Relaxed structures: Fm-3m NaBr(110) on Cmcm InVO4(011)

5 cells of NaBr(110) on 2 of InVO4(011), with [001] along [100]; the film is strained by +3.1% and −2.4% in the plane and −0.8% along its normal. The learned potential PET-MAD placed the film on the substrate, for up to three pairs of terminations. DFT then relaxed up to 6 Å on each side of the interface, with the rest of the substrate held and the rest of the film rigid, and the same atoms of each slab alone.

The interface (45 Br, 28 In, 45 Na, 112 O and 28 V atoms), relaxed in r2SCAN+rVV10:
258
Lattice="5.7511 0 0 0 21.4642 0 0 0 50.4" pbc="T T F"
O 5.748 5.44 6.971
O 5.748 16.172 6.971
O 0.003 0.245 7.054
O 1.383 2.78 7.145
O 4.359 2.771 7.144
O 0.003 10.977 7.054
O 1.383 13.512 7.145
O 4.359 13.503 7.144
V 5.75 1.93 7.64
V 5.75 12.662 7.64
In 2.875 3.681 8.243
In 2.875 14.413 8.243
In 0.002 9.443 8.303
In 0.002 20.175 8.303
V 5.749 5.78 8.511
V 5.749 16.512 8.511
O 5.745 7.505 8.691
O 5.745 18.238 8.691
O 1.517 5.099 9.221
O 4.231 5.096 9.222
O 1.517 15.831 9.221
O 4.231 15.828 9.222
O 5.748 1.923 9.319
O 5.748 12.655 9.319
O 1.41 10.138 9.738
O 4.34 10.137 9.736
O 1.41 20.87 9.738
O 4.34 20.869 9.736
O 2.875 2.272 9.829
O 2.875 7.787 9.775
O 2.875 13.004 9.829
O 2.875 18.519 9.775
V 2.875 9.35 10.323
V 2.875 20.082 10.323
In 2.874 5.903 10.749
In 2.874 16.635 10.749
In 5.75 0.582 10.913
In 5.75 11.314 10.913
V 2.874 2.469 11.465
V 2.874 13.201 11.465
O 2.874 4.084 11.841
O 2.874 14.816 11.841
O 2.877 9.427 11.975
O 2.877 20.159 11.975
O 1.405 1.71 12.094
O 4.345 1.712 12.094
O 1.405 12.442 12.094
O 4.345 12.444 12.094
O 1.481 6.748 12.256
O 4.269 6.746 12.255
O 1.481 17.48 12.256
O 4.269 17.478 12.255
O 0.001 4.409 12.404
O 0.001 9.783 12.403
O 0.001 15.141 12.404
O 0.001 20.515 12.403
V 0 5.993 12.888
V 0 16.725 12.888
In 0 2.563 13.474
In 2.876 7.929 13.474
In 0 13.295 13.474
In 2.876 18.661 13.474
V 0 9.865 14.06
V 0 20.597 14.06
O 0 0.725 14.555
O 0 6.094 14.552
O 0 11.457 14.555
O 0 16.826 14.552
O 1.476 9.095 14.664
O 4.275 9.095 14.664
O 1.476 19.827 14.664
O 4.275 19.827 14.664
O 1.4 3.44 14.89
O 4.351 3.44 14.89
O 1.4 14.172 14.89
O 4.351 14.172 14.89
O 2.876 1.078 14.999
O 2.876 6.441 15.001
O 2.876 11.81 14.999
O 2.876 17.173 15.001
V 2.876 2.669 15.494
V 2.876 13.401 15.494
In 0 4.605 16.079
In 2.876 9.971 16.079
In 0 15.337 16.079
In 2.876 20.703 16.079
V 2.876 6.541 16.665
V 2.876 17.273 16.665
O 2.876 2.77 17.157
O 2.876 8.133 17.16
O 2.876 13.502 17.157
O 2.876 18.865 17.16
O 1.4 5.771 17.269
O 4.351 5.771 17.269
O 1.4 16.503 17.269
O 4.351 16.503 17.269
O 1.476 0.116 17.495
O 4.275 0.116 17.495
O 1.476 10.848 17.495
O 4.275 10.848 17.495
O 0 3.117 17.607
O 0 8.486 17.604
O 0 13.849 17.607
O 0 19.218 17.604
V 0 10.078 18.099
V 0 20.81 18.099
In 2.876 1.282 18.685
In 0 6.648 18.685
In 2.876 12.014 18.685
In 0 17.38 18.685
V 0 3.218 19.27
V 0 13.95 19.27
O 5.737 4.804 19.758
O 5.702 10.183 19.755
O 5.743 15.533 19.76
O 5.723 20.918 19.756
O 4.28 2.445 19.898
O 1.484 2.473 19.902
O 1.478 13.188 19.889
O 4.28 13.167 19.886
O 1.39 7.483 20.118
O 4.313 7.479 20.064
O 1.414 18.227 20.087
O 4.325 18.22 20.066
O 2.776 10.496 20.165
O 2.872 15.839 20.245
O 2.807 21.251 20.194
O 2.871 5.114 20.287
V 2.864 6.712 20.733
V 2.873 17.432 20.717
In 5.684 8.657 21.217
In 5.725 19.389 21.219
In 2.926 3.312 21.391
In 2.904 14.029 21.35
V 2.73 10.574 21.819
V 2.792 21.326 21.848
O 2.886 12.138 22.35
O 2.935 1.434 22.37
O 2.93 6.827 22.383
O 4.146 9.666 22.404
O 1.228 9.894 22.406
O 2.908 17.508 22.367
O 4.226 20.451 22.419
O 1.287 20.63 22.44
O 0.062 17.873 22.648
O 0.062 7.268 22.785
O 4.302 14.816 22.842
O 4.355 4.137 22.899
O 1.611 4.154 22.914
O 5.748 12.412 22.932
O 1.559 14.799 22.868
O 0.145 1.765 23.182
V 0.048 14.039 23.432
V 0.114 3.417 23.531
In 5.39 10.618 23.788
In 5.509 21.302 23.859
In 3.04 5.469 24.04
In 2.967 16.07 24.009
V 0.104 17.937 24.311
V 0.154 7.401 24.436
O 0.165 19.574 24.918
O 1.493 6.521 25.019
O 0.275 9.069 24.989
O 0.044 14.055 25.037
O 1.416 17.062 24.965
O 4.522 17.094 24.95
O 0.131 3.621 25.148
O 4.53 6.599 25.081
Br 4.022 0.764 25.777
Br 3.655 11.041 25.845
Br 3.006 4.146 26.494
Na 0.132 15.702 26.475
Na 0.173 5.389 26.604
Br 2.999 14.808 26.61
Na 0.647 2.115 26.776
Na 0.696 10.241 26.877
Br 3.157 18.979 27.233
Na 0.305 19.214 27.153
Na 3.426 12.728 28.498
Br 0.483 7.984 28.647
Na 3.368 8.106 28.839
Br 0.537 12.35 28.813
Na 3.17 16.766 28.871
Br 0.51 21.419 28.937
Na 3.381 21.039 28.999
Br 0.315 3.908 29.11
Br 0.302 16.854 29.062
Na 3.208 3.893 29.226
Br 3.347 10.254 30.81
Na 0.469 10.388 30.932
Na 0.437 14.602 30.904
Br 3.31 14.57 30.929
Na 0.425 6.112 31.01
Br 3.299 6.12 30.989
Na 0.442 18.985 31.008
Na 0.417 1.772 31.11
Br 3.296 1.763 31.057
Br 3.312 18.978 31.116
Br 0.44 3.923 33.071
Na 3.315 3.923 33.071
Br 0.44 8.216 33.071
Na 3.315 8.216 33.071
Br 0.44 12.509 33.071
Na 3.315 12.509 33.071
Br 0.44 16.801 33.071
Na 3.315 16.801 33.071
Br 0.44 21.094 33.071
Na 3.315 21.094 33.071
Na 0.44 1.777 35.136
Br 3.315 1.777 35.136
Na 0.44 6.069 35.136
Br 3.315 6.069 35.136
Na 0.44 10.362 35.136
Br 3.315 10.362 35.136
Na 0.44 14.655 35.136
Br 3.315 14.655 35.136
Na 0.44 18.948 35.136
Br 3.315 18.948 35.136
Br 0.44 3.923 37.202
Na 3.315 3.923 37.202
Br 0.44 8.216 37.202
Na 3.315 8.216 37.202
Br 0.44 12.509 37.202
Na 3.315 12.509 37.202
Br 0.44 16.801 37.202
Na 3.315 16.801 37.202
Br 0.44 21.094 37.202
Na 3.315 21.094 37.202
Na 0.439 1.779 39.23
Na 0.439 6.071 39.23
Na 0.439 10.364 39.23
Na 0.439 14.657 39.23
Na 0.439 18.95 39.23
Br 3.315 1.776 39.285
Br 3.315 6.068 39.285
Br 3.315 10.361 39.285
Br 3.315 14.654 39.285
Br 3.315 18.947 39.285
Br 0.439 3.925 41.294
Br 0.439 8.218 41.294
Br 0.439 12.511 41.294
Br 0.439 16.803 41.294
Br 0.439 21.096 41.294
Na 3.315 3.924 41.45
Na 3.315 8.217 41.45
Na 3.315 12.51 41.45
Na 3.315 16.803 41.45
Na 3.315 21.096 41.45
Na 0.437 1.779 43.192
Na 0.437 6.072 43.192
Na 0.437 10.364 43.192
Na 0.437 14.657 43.192
Na 0.437 18.95 43.192
Br 3.315 1.776 43.443
Br 3.315 6.069 43.443
Br 3.315 10.361 43.443
Br 3.315 14.654 43.443
Br 3.315 18.947 43.443

The strained slab of Fm-3m NaBr(110) alone (45 Br and 45 Na atoms), relaxed in r2SCAN+rVV10:
90
Lattice="5.7511 0 0 0 21.4642 0 0 0 30.24" pbc="T T F"
Br 3.313 1.78 6.812
Br 3.317 6.071 6.817
Br 3.314 10.362 6.815
Br 3.314 14.655 6.816
Br 3.313 18.944 6.814
Na 0.435 1.778 7.065
Na 0.438 6.073 7.064
Na 0.436 10.363 7.066
Na 0.437 14.657 7.066
Na 0.435 18.947 7.062
Na 3.317 3.929 8.808
Na 3.314 8.217 8.81
Na 3.313 12.511 8.807
Na 3.315 16.804 8.811
Na 3.315 21.098 8.804
Br 0.44 3.926 8.962
Br 0.44 8.217 8.964
Br 0.438 12.509 8.964
Br 0.438 16.802 8.967
Br 0.438 21.095 8.962
Na 0.44 1.775 11.024
Br 3.315 1.775 10.973
Na 0.439 6.068 11.027
Br 3.315 6.068 10.977
Na 0.44 10.364 11.024
Br 3.316 10.359 10.974
Na 0.439 14.653 11.026
Br 3.315 14.651 10.974
Na 0.439 18.948 11.024
Br 3.315 18.946 10.973
Br 0.441 3.921 13.055
Na 3.317 3.921 13.055
Br 0.441 8.214 13.055
Na 3.317 8.214 13.055
Br 0.441 12.507 13.055
Na 3.317 12.507 13.055
Br 0.441 16.799 13.055
Na 3.317 16.799 13.055
Br 0.441 21.092 13.055
Na 3.317 21.092 13.055
Na 0.441 1.775 15.121
Br 3.317 1.775 15.121
Na 0.441 6.067 15.121
Br 3.317 6.067 15.121
Na 0.441 10.36 15.121
Br 3.317 10.36 15.121
Na 0.441 14.653 15.121
Br 3.317 14.653 15.121
Na 0.441 18.946 15.121
Br 3.317 18.946 15.121
Br 0.441 3.921 17.186
Na 3.317 3.921 17.186
Br 0.441 8.214 17.186
Na 3.317 8.214 17.186
Br 0.441 12.507 17.186
Na 3.317 12.507 17.186
Br 0.441 16.799 17.186
Na 3.317 16.799 17.186
Br 0.441 21.092 17.186
Na 3.317 21.092 17.186
Na 0.441 1.777 19.214
Na 0.441 6.069 19.214
Na 0.441 10.362 19.214
Na 0.441 14.655 19.214
Na 0.441 18.948 19.214
Br 3.316 1.774 19.269
Br 3.316 6.066 19.269
Br 3.316 10.359 19.269
Br 3.316 14.652 19.269
Br 3.316 18.945 19.269
Br 0.441 3.923 21.278
Br 0.441 8.216 21.278
Br 0.441 12.509 21.278
Br 0.441 16.802 21.278
Br 0.441 21.094 21.278
Na 3.316 3.922 21.434
Na 3.316 8.215 21.434
Na 3.316 12.508 21.434
Na 3.316 16.801 21.434
Na 3.316 21.094 21.434
Na 0.438 1.777 23.176
Na 0.438 6.07 23.176
Na 0.438 10.363 23.176
Na 0.438 14.655 23.176
Na 0.438 18.948 23.176
Br 3.316 1.774 23.428
Br 3.316 6.067 23.428
Br 3.316 10.359 23.428
Br 3.316 14.652 23.428
Br 3.316 18.945 23.428
